Relaxed structures from a DFT study of these cases:
- rutile TiO2 with 6 Ge for Ti in 8 formula units; one quasi-random cell, stress-free
- anatase TiO2 with 6 Ge for Ti in 8 formula units; one quasi-random cell, stress-free
- α-PbO2-type TiO2 with 6 Ge for Ti in 8 formula units; one quasi-random cell, stress-free
- brookite TiO2 with 6 Ge for Ti in 8 formula units; one quasi-random cell, stress-free
- rutile GeO2; stress-free

They can include metastable forms, forms that only their symmetry keeps from distorting, and reference structures, such as a clean host or a free molecule. Many lattices were held, and may come from another functional. Learned potentials proposed many of the starting structures, and made any amorphous part.

A crystal, started in the rutile structure (Ge3TiO8), relaxed in PBEsol with the lattice free:
{"group": "Imm2", "cell": {"a": 6.316, "b": 6.317, "c": 11.634}, "sites": [["Ge", "2a", 0, 0, 0.002], ["Ge", "2a", 0, 0, 0.2492], ["Ge", "2a", 0, 0, 0.4973], ["Ge", "2b", 0, 0.5, 0.1224], ["Ge", "2b", 0, 0.5, 0.6239], ["Ge", "2b", 0, 0.5, 0.8748], ["O", "4c", 0.1921, 0.5, 0.7496], ["O", "4c", 0.1927, 0.5, 0.2441], ["O", "4c", 0.194, 0.5, 0.9988], ["O", "4c", 0.1974, 0.5, 0.501], ["O", "4d", 0, 0.1908, 0.3729], ["O", "4d", 0, 0.1938, 0.1258], ["O", "4d", 0, 0.1952, 0.8775], ["O", "4d", 0, 0.197, 0.6196], ["Ti", "2a", 0, 0, 0.7484], ["Ti", "2b", 0, 0.5, 0.3734]]}

A crystal, started in the rutile structure (Ge3TiO8), relaxed in r2SCAN+rVV10 with the lattice free:
{"group": "Imm2", "cell": {"a": 6.29, "b": 6.291, "c": 11.611}, "sites": [["Ge", "2a", 0, 0, 0.002], ["Ge", "2a", 0, 0, 0.249], ["Ge", "2a", 0, 0, 0.4973], ["Ge", "2b", 0, 0.5, 0.122], ["Ge", "2b", 0, 0.5, 0.6241], ["Ge", "2b", 0, 0.5, 0.8748], ["O", "4c", 0.1927, 0.5, 0.7496], ["O", "4c", 0.193, 0.5, 0.2438], ["O", "4c", 0.1946, 0.5, 0.9987], ["O", "4c", 0.1983, 0.5, 0.5015], ["O", "4d", 0, 0.1907, 0.3729], ["O", "4d", 0, 0.1944, 0.1257], ["O", "4d", 0, 0.1961, 0.8779], ["O", "4d", 0, 0.1979, 0.6192], ["Ti", "2a", 0, 0, 0.7484], ["Ti", "2b", 0, 0.5, 0.3737]]}

A crystal, started in the rutile structure (Ge3TiO8), relaxed in LDA with the lattice free:
{"group": "Imm2", "cell": {"a": 6.255, "b": 6.256, "c": 11.563}, "sites": [["Ge", "2a", 0, 0, 0.0019], ["Ge", "2a", 0, 0, 0.2492], ["Ge", "2a", 0, 0, 0.4974], ["Ge", "2b", 0, 0.5, 0.1222], ["Ge", "2b", 0, 0.5, 0.6239], ["Ge", "2b", 0, 0.5, 0.8748], ["O", "4c", 0.1927, 0.5, 0.7496], ["O", "4c", 0.193, 0.5, 0.244], ["O", "4c", 0.1946, 0.5, 0.9987], ["O", "4c", 0.198, 0.5, 0.5011], ["O", "4d", 0, 0.1911, 0.3729], ["O", "4d", 0, 0.1944, 0.1258], ["O", "4d", 0, 0.1958, 0.8776], ["O", "4d", 0, 0.1976, 0.6196], ["Ti", "2a", 0, 0, 0.7485], ["Ti", "2b", 0, 0.5, 0.3734]]}

A crystal, started in the columbite structure (Ge3TiO8), relaxed in PBEsol with the lattice free:
{"group": "Pc", "cell": {"a": 6.932, "b": 4.808, "c": 6.948, "beta": 101.23}, "sites": [["Ge", "2a", 0.0823, 0.0047, 0.4266], ["Ge", "2a", 0.4156, 0.4986, 0.0731], ["Ge", "2a", 0.5763, 0.0024, 0.4117], ["O", "2a", 0.0612, 0.165, 0.1759], ["O", "2a", 0.1732, 0.3322, 0.5577], ["O", "2a", 0.3258, 0.1689, 0.9373], ["O", "2a", 0.4391, 0.3295, 0.3224], ["O", "2a", 0.5607, 0.1762, 0.6659], ["O", "2a", 0.6637, 0.3231, 0.0503], ["O", "2a", 0.8265, 0.1712, 0.4352], ["O", "2a", 0.9472, 0.3191, 0.8334], ["Ti", "2a", 0.9133, 0.4996, 0.0985]]}

A crystal, started in the columbite structure (Ge3TiO8), loosely relaxed in r2SCAN+rVV10 with the lattice free:
{"group": "Pc", "cell": {"a": 6.911, "b": 4.798, "c": 6.922, "beta": 101.28}, "sites": [["Ge", "2a", 0.0821, 0.0046, 0.427], ["Ge", "2a", 0.4162, 0.4985, 0.073], ["Ge", "2a", 0.5756, 0.0025, 0.412], ["O", "2a", 0.0618, 0.1633, 0.1764], ["O", "2a", 0.1742, 0.3321, 0.5571], ["O", "2a", 0.3256, 0.1685, 0.9378], ["O", "2a", 0.4398, 0.3304, 0.3223], ["O", "2a", 0.5597, 0.1753, 0.6662], ["O", "2a", 0.6634, 0.3231, 0.0506], ["O", "2a", 0.8259, 0.1697, 0.435], ["O", "2a", 0.9469, 0.3186, 0.833], ["Ti", "2a", 0.9136, 0.4994, 0.0975]]}

A crystal, started in the columbite structure (Ge3TiO8), loosely relaxed in LDA with the lattice free:
{"group": "Pc", "cell": {"a": 6.872, "b": 4.773, "c": 6.884, "beta": 101.15}, "sites": [["Ge", "2a", 0.0824, 0.005, 0.4269], ["Ge", "2a", 0.4154, 0.4984, 0.073], ["Ge", "2a", 0.5763, 0.0027, 0.4113], ["O", "2a", 0.0617, 0.1645, 0.1761], ["O", "2a", 0.1732, 0.3327, 0.558], ["O", "2a", 0.3259, 0.1683, 0.9371], ["O", "2a", 0.4391, 0.3301, 0.3223], ["O", "2a", 0.5607, 0.1758, 0.6656], ["O", "2a", 0.6634, 0.323, 0.0502], ["O", "2a", 0.8266, 0.1711, 0.4349], ["O", "2a", 0.9471, 0.3188, 0.8339], ["Ti", "2a", 0.9131, 0.4992, 0.0985]]}

A crystal, started in the brookite structure (Ge3TiO8), relaxed in PBEsol with the lattice free:
{"group": "Pc", "cell": {"a": 5.335, "b": 5.057, "c": 8.926, "beta": 90.25}, "sites": [["Ge", "2a", 0.1114, 0.3836, 0.6277], ["Ge", "2a", 0.3957, 0.1229, 0.1282], ["Ge", "2a", 0.6066, 0.3848, 0.87], ["O", "2a", 0.1201, 0.2907, 0.2279], ["O", "2a", 0.1567, 0.0741, 0.5139], ["O", "2a", 0.3447, 0.4278, 0.0081], ["O", "2a", 0.3864, 0.2075, 0.7333], ["O", "2a", 0.6129, 0.2929, 0.2677], ["O", "2a", 0.6515, 0.0802, 0.9892], ["O", "2a", 0.8457, 0.4239, 0.4891], ["O", "2a", 0.8869, 0.2254, 0.7659], ["Ti", "2a", 0.8996, 0.1116, 0.3689]]}

A crystal, started in the brookite structure (Ge3TiO8), loosely relaxed in r2SCAN+rVV10 with the lattice free:
{"group": "Pc", "cell": {"a": 5.317, "b": 5.039, "c": 8.889, "beta": 90.21}, "sites": [["Ge", "2a", 0.1117, 0.3832, 0.6276], ["Ge", "2a", 0.3954, 0.1232, 0.1285], ["Ge", "2a", 0.6067, 0.3844, 0.8699], ["O", "2a", 0.1203, 0.2913, 0.2279], ["O", "2a", 0.1575, 0.0726, 0.5138], ["O", "2a", 0.3456, 0.4296, 0.008], ["O", "2a", 0.3865, 0.2073, 0.7336], ["O", "2a", 0.6117, 0.2938, 0.2671], ["O", "2a", 0.6508, 0.079, 0.9896], ["O", "2a", 0.8463, 0.427, 0.4896], ["O", "2a", 0.8865, 0.2257, 0.7651], ["Ti", "2a", 0.8992, 0.112, 0.3692]]}

A crystal, started in the brookite structure (Ge3TiO8), loosely relaxed in LDA with the lattice free:
{"group": "Pc", "cell": {"a": 5.287, "b": 5.018, "c": 8.85, "beta": 90.29}, "sites": [["Ge", "2a", 0.1111, 0.3844, 0.6275], ["Ge", "2a", 0.3961, 0.1219, 0.1285], ["Ge", "2a", 0.6063, 0.3856, 0.8701], ["O", "2a", 0.1201, 0.2899, 0.2281], ["O", "2a", 0.1572, 0.0737, 0.5139], ["O", "2a", 0.3445, 0.4282, 0.0081], ["O", "2a", 0.3864, 0.2085, 0.7336], ["O", "2a", 0.6127, 0.2923, 0.2673], ["O", "2a", 0.6516, 0.0798, 0.9892], ["O", "2a", 0.8453, 0.4245, 0.4891], ["O", "2a", 0.8868, 0.2265, 0.7656], ["Ti", "2a", 0.8999, 0.1103, 0.3687]]}
